Relaxed structures: Pnma LaCrO3(100) on R-3m SrCN2(01-12)

1 cell of LaCrO3(100) on 2 of SrCN2(01-12), with [001] along [01-1-1]; the film is strained by +2.1% and +0.4% in the plane and −0.8% along its normal. The learned potential PET-MAD placed the film on the substrate, for up to three pairs of terminations. DFT then relaxed up to 6 Å on each side of the interface, with the rest of the substrate held and the rest of the film rigid, and the same atoms of each slab alone.

The interface (12 C, 14 Cr, 14 La, 24 N, 42 O and 12 Sr atoms), relaxed in r2SCAN+rVV10:
118
Lattice="0 5.533 0 -7.9044 0 0 0 0 50.4" pbc="T T F"
N -7.903 2.302 6.913
N -3.95 2.302 6.913
C -7.902 1.136 7.266
C -3.95 1.136 7.266
Sr -5.925 3.843 7.31
Sr -1.973 3.843 7.31
N -7.901 5.491 7.649
N -3.949 5.491 7.649
N -5.929 3.756 9.874
N -1.977 3.756 9.874
C -5.929 2.625 10.349
C -1.977 2.625 10.349
Sr -3.952 5.396 10.31
Sr 0.001 5.396 10.31
N -5.929 1.496 10.829
N -1.977 1.496 10.829
N -3.952 5.188 12.943
N 0 5.188 12.943
Sr -5.928 1.298 13.451
Sr -1.976 1.298 13.451
C -3.952 4.065 13.451
C 0 4.065 13.451
N -3.952 2.942 13.959
N 0 2.942 13.959
N -5.928 1.066 16.061
N -1.976 1.066 16.061
Sr -3.952 2.71 16.569
Sr 0 2.71 16.569
C -5.928 5.476 16.569
C -1.976 5.476 16.569
N -5.928 4.354 17.078
N -1.976 4.354 17.078
N -7.902 2.531 19.186
N -3.954 2.532 19.186
C -7.901 1.403 19.674
C -3.954 1.403 19.674
Sr -5.928 4.159 19.713
Sr -1.976 4.16 19.703
N -7.901 0.276 20.168
N -3.954 0.276 20.167
N -1.975 4.015 22.326
N -5.927 4.01 22.371
Sr -3.924 0.199 22.8
Sr -0.026 0.199 22.801
C -1.975 2.936 22.92
C -5.927 2.933 22.962
N -5.927 1.84 23.541
N -1.975 1.847 23.497
O -3.85 0.036 25.17
O -0.098 0.039 25.171
La -5.926 1.041 26.049
La -1.974 1.153 26.169
O -1.972 3.654 26.255
Cr -3.915 4.018 26.268
Cr -0.032 4.019 26.268
O -5.928 4.128 26.283
O -7.698 2.289 27.245
O -4.152 2.291 27.242
O -3.761 5.032 27.812
O -0.187 5.032 27.814
O -1.974 1.451 28.82
La -5.925 3.876 28.776
O -5.925 0.834 28.901
Cr -3.945 1.145 28.861
Cr -0.002 1.146 28.859
La -1.975 3.893 29
O -7.658 2.7 30.046
O -4.196 2.701 30.044
O -3.694 5.489 30.411
O -0.245 5.491 30.413
La -5.931 1.186 31.474
O -1.983 3.548 31.538
Cr -7.901 3.92 31.578
Cr -3.948 3.919 31.578
O -5.916 4.287 31.616
La -1.968 1.12 31.682
O -7.617 2.401 32.792
O -4.237 2.39 32.793
O -3.665 5.169 33.073
O -0.287 5.157 33.073
La -5.919 3.884 34.186
O -5.935 0.782 34.325
Cr -7.901 1.153 34.289
Cr -3.949 1.152 34.29
O -1.964 1.521 34.25
La -1.979 3.954 34.394
O -7.609 2.679 35.507
O -4.233 2.667 35.507
O -3.658 5.445 35.784
O -0.28 5.435 35.785
La -5.931 1.186 36.898
O -1.983 3.548 36.962
Cr -7.901 3.92 37.002
Cr -3.948 3.919 37.002
O -5.916 4.287 37.04
La -1.968 1.12 37.106
O -7.617 2.401 38.217
O -4.237 2.39 38.217
O -3.659 5.178 38.528
O -0.282 5.183 38.523
La -5.922 3.921 39.569
O -5.925 0.799 39.761
Cr -7.888 1.16 39.757
Cr -3.961 1.159 39.754
O -1.97 1.5 39.777
La -1.974 4.014 39.897
O -7.618 2.757 40.811
O -4.226 2.755 40.812
O -3.717 5.489 41.385
O -0.228 5.49 41.387
La -5.925 1.244 42.4
O -1.974 3.731 42.362
Cr -7.814 3.801 42.388
Cr -4.033 3.801 42.389
O -5.925 4.346 42.532
La -1.973 1.358 42.601
O -7.812 2.231 43.438
O -4.039 2.231 43.44

The strained slab of Pnma LaCrO3(100) alone (14 Cr, 14 La and 42 O atoms), relaxed in r2SCAN+rVV10:
70
Lattice="0 5.533 0 -7.9044 0 0 0 0 32" pbc="T T F"
O -3.86 0.232 6.926
O -0.089 0.235 6.926
La -5.926 1.085 7.778
O -1.974 3.719 7.838
La -1.974 1.186 7.949
Cr -3.901 4.147 7.914
Cr -0.047 4.149 7.914
O -5.927 4.217 7.939
O -7.687 2.413 8.978
O -4.164 2.414 8.976
O -3.72 5.106 9.501
O -0.229 5.106 9.502
La -5.926 3.901 10.434
O -5.925 0.871 10.544
O -1.973 1.523 10.533
Cr -7.902 1.209 10.556
Cr -3.948 1.209 10.558
La -1.976 3.947 10.708
O -7.638 2.745 11.757
O -4.216 2.745 11.755
O -3.69 0.007 12.103
O -0.248 0.008 12.105
La -5.93 1.245 13.174
O -1.982 3.607 13.238
Cr -7.9 3.979 13.278
Cr -3.947 3.978 13.278
O -5.915 4.346 13.316
La -1.967 1.179 13.383
O -4.236 2.449 14.493
O -7.616 2.46 14.493
O -3.664 5.228 14.773
O -0.286 5.216 14.774
La -5.918 3.943 15.887
O -5.935 0.841 16.026
Cr -7.9 1.212 15.99
Cr -3.949 1.212 15.99
O -1.963 1.58 15.951
La -1.978 4.013 16.095
O -7.608 2.739 17.207
O -4.232 2.726 17.207
O -3.657 5.505 17.485
O -0.28 5.494 17.486
La -5.93 1.245 18.599
O -1.982 3.607 18.663
Cr -7.9 3.979 18.703
Cr -3.947 3.978 18.703
O -5.915 4.346 18.741
La -1.967 1.179 18.807
O -4.236 2.449 19.918
O -7.616 2.46 19.917
O -3.658 5.237 20.229
O -0.281 5.242 20.223
La -5.921 3.98 21.269
O -5.924 0.858 21.462
Cr -7.887 1.219 21.458
Cr -3.96 1.218 21.454
O -1.969 1.56 21.477
La -1.973 4.074 21.597
O -7.618 2.816 22.512
O -4.225 2.814 22.513
O -3.716 0.015 23.086
O -0.227 0.016 23.088
La -5.924 1.303 24.101
O -1.974 3.79 24.063
Cr -7.813 3.861 24.088
Cr -4.032 3.86 24.089
O -5.924 4.405 24.233
La -1.973 1.417 24.302
O -7.811 2.29 25.138
O -4.038 2.29 25.141

The interface (12 C, 14 Cr, 14 La, 24 N, 42 O and 12 Sr atoms), relaxed in r2SCAN+rVV10:
118
Lattice="0 5.533 0 -7.9044 0 0 0 0 50.4" pbc="T T F"
N -7.903 2.302 6.962
N -3.95 2.302 6.962
C -7.902 1.136 7.315
C -3.95 1.136 7.315
Sr -5.925 3.843 7.359
Sr -1.973 3.843 7.359
N -7.901 5.491 7.698
N -3.949 5.491 7.698
N -5.929 3.756 9.923
N -1.977 3.756 9.923
C -5.929 2.625 10.398
C -1.977 2.625 10.398
Sr -3.952 5.396 10.359
Sr 0.001 5.396 10.359
N -5.929 1.496 10.878
N -1.977 1.496 10.878
N -3.952 5.188 12.992
N 0 5.188 12.992
Sr -5.928 1.298 13.5
Sr -1.976 1.298 13.5
C -3.952 4.065 13.5
C 0 4.065 13.5
N -3.952 2.942 14.008
N 0 2.942 14.008
N -5.928 1.066 16.11
N -1.976 1.066 16.11
Sr -3.952 2.71 16.618
Sr 0 2.71 16.618
C -5.928 5.476 16.618
C -1.976 5.476 16.618
N -5.928 4.354 17.127
N -1.976 4.354 17.127
N -0.002 2.493 19.182
N -3.942 2.433 19.269
C -7.899 1.363 19.665
Sr -5.94 4.097 19.724
Sr -1.955 4.109 19.727
C -3.949 1.3 19.752
N -7.892 0.24 20.163
N -3.955 0.165 20.229
N -6.106 3.875 22.334
N -1.759 3.935 22.362
C -2.02 2.782 22.725
Sr -7.896 0.314 22.758
C -5.871 2.743 22.763
Sr -3.948 5.287 22.816
N -2.258 1.652 23.132
N -5.669 1.625 23.235
O -4.013 3.677 24.888
O -0.076 1.407 25.024
La -2.158 2.425 25.795
La -6.067 2.53 25.82
O -6.093 5.059 26.011
O -2.128 5.455 26.039
Cr -4.114 5.139 26.062
Cr -0.139 5.377 26.112
O -4.265 1.357 27.009
O -0.313 3.592 26.977
O -3.94 4.123 27.569
O -7.857 0.795 27.678
O -2.097 2.192 28.633
Cr -4.08 2.51 28.626
Cr -0.105 2.482 28.631
O -6.049 2.781 28.64
La -6.012 5.223 28.73
La -2.095 5.263 28.651
O -0.34 4.052 29.802
O -4.28 1.06 29.961
O -3.77 3.821 30.038
O -7.767 1.31 30.222
La -2.06 2.493 31.256
O -6.017 4.855 31.32
O -2.045 0.061 31.398
Cr -4.031 5.227 31.36
Cr -0.078 5.226 31.36
La -6.001 2.427 31.464
O -3.746 3.708 32.575
O -0.366 3.697 32.575
O -7.699 0.943 32.855
O -4.321 0.931 32.856
O -5.998 2.828 34.032
La -2.049 5.191 33.968
O -2.065 2.089 34.108
Cr -4.03 2.459 34.071
Cr -0.079 2.459 34.072
La -6.013 5.261 34.176
O -3.738 3.986 35.289
O -0.363 3.974 35.289
O -7.692 1.219 35.567
O -4.314 1.209 35.567
La -2.06 2.493 36.68
O -6.017 4.855 36.744
O -2.045 0.061 36.822
Cr -4.031 5.227 36.785
Cr -0.078 5.226 36.785
La -6.001 2.427 36.889
O -3.746 3.708 37.999
O -0.366 3.697 37.999
O -4.324 0.998 38.174
O -7.659 0.925 38.344
Cr -3.984 2.432 39.501
Cr -0.076 2.485 39.476
La -2.14 5.179 39.466
O -1.971 2.06 39.553
O -6.015 2.768 39.554
La -5.984 5.26 39.626
O -0.265 4.06 40.604
O -4.203 0.948 40.676
O -3.717 3.733 40.871
O -7.733 1.195 41.373
La -1.989 2.521 42.197
Cr -0.156 5.072 42.227
Cr -3.984 0.106 42.329
La -5.912 2.628 42.275
O -5.741 4.978 42.325
O -2.1 5.423 42.286
O -0.101 3.546 43.247
O -3.999 1.745 43.273

The strained slab of Pnma LaCrO3(100) alone (14 Cr, 14 La and 42 O atoms), relaxed in r2SCAN+rVV10:
70
Lattice="0 5.533 0 -7.9044 0 0 0 0 32" pbc="T T F"
O -0.069 1.413 6.935
O -4.027 3.31 6.9
La -2.144 2.315 7.862
La -6.095 2.422 7.885
O -6.075 4.934 7.865
Cr -4.096 4.94 7.874
O -2.121 5.343 7.892
Cr -0.119 5.328 7.913
O -0.318 3.554 8.946
O -4.281 1.133 9.013
O -3.91 3.984 9.441
O -7.83 0.715 9.528
O -2.086 2.07 10.529
Cr -4.073 2.389 10.548
O -6.04 2.692 10.531
La -2.071 5.134 10.523
Cr -0.096 2.382 10.553
La -5.978 5.145 10.609
O -0.348 3.928 11.729
O -4.29 0.984 11.906
O -3.745 3.738 11.927
O -7.744 1.188 12.114
La -2.051 2.389 13.164
O -6.008 4.751 13.227
Cr -4.022 5.122 13.268
Cr -0.069 5.121 13.268
O -2.036 5.49 13.306
La -5.992 2.322 13.372
O -3.737 3.604 14.482
O -0.357 3.593 14.483
O -7.69 0.838 14.763
O -4.312 0.826 14.763
O -5.989 2.723 15.94
La -2.039 5.087 15.876
O -2.056 1.984 16.015
Cr -4.021 2.355 15.979
Cr -0.07 2.355 15.98
La -6.004 5.157 16.084
O -3.729 3.882 17.197
O -0.354 3.87 17.197
O -7.683 1.115 17.474
O -4.305 1.105 17.475
La -2.051 2.389 18.588
O -6.008 4.751 18.652
Cr -4.022 5.122 18.692
Cr -0.069 5.121 18.692
O -2.036 5.49 18.73
La -5.992 2.322 18.796
O -3.737 3.604 19.907
O -0.357 3.593 19.907
O -4.315 0.894 20.082
O -7.65 0.821 20.252
Cr -3.975 2.327 21.408
Cr -0.067 2.381 21.384
La -2.131 5.075 21.373
O -1.962 1.956 21.461
O -6.006 2.664 21.462
La -5.975 5.156 21.534
O -0.256 3.955 22.512
O -4.194 0.844 22.584
O -3.708 3.629 22.779
O -7.724 1.091 23.281
La -1.98 2.417 24.105
Cr -0.147 4.967 24.135
Cr -3.975 0.002 24.237
La -5.903 2.524 24.183
O -5.731 4.873 24.233
O -2.091 5.319 24.193
O -3.99 1.641 25.181
O -0.092 3.442 25.155
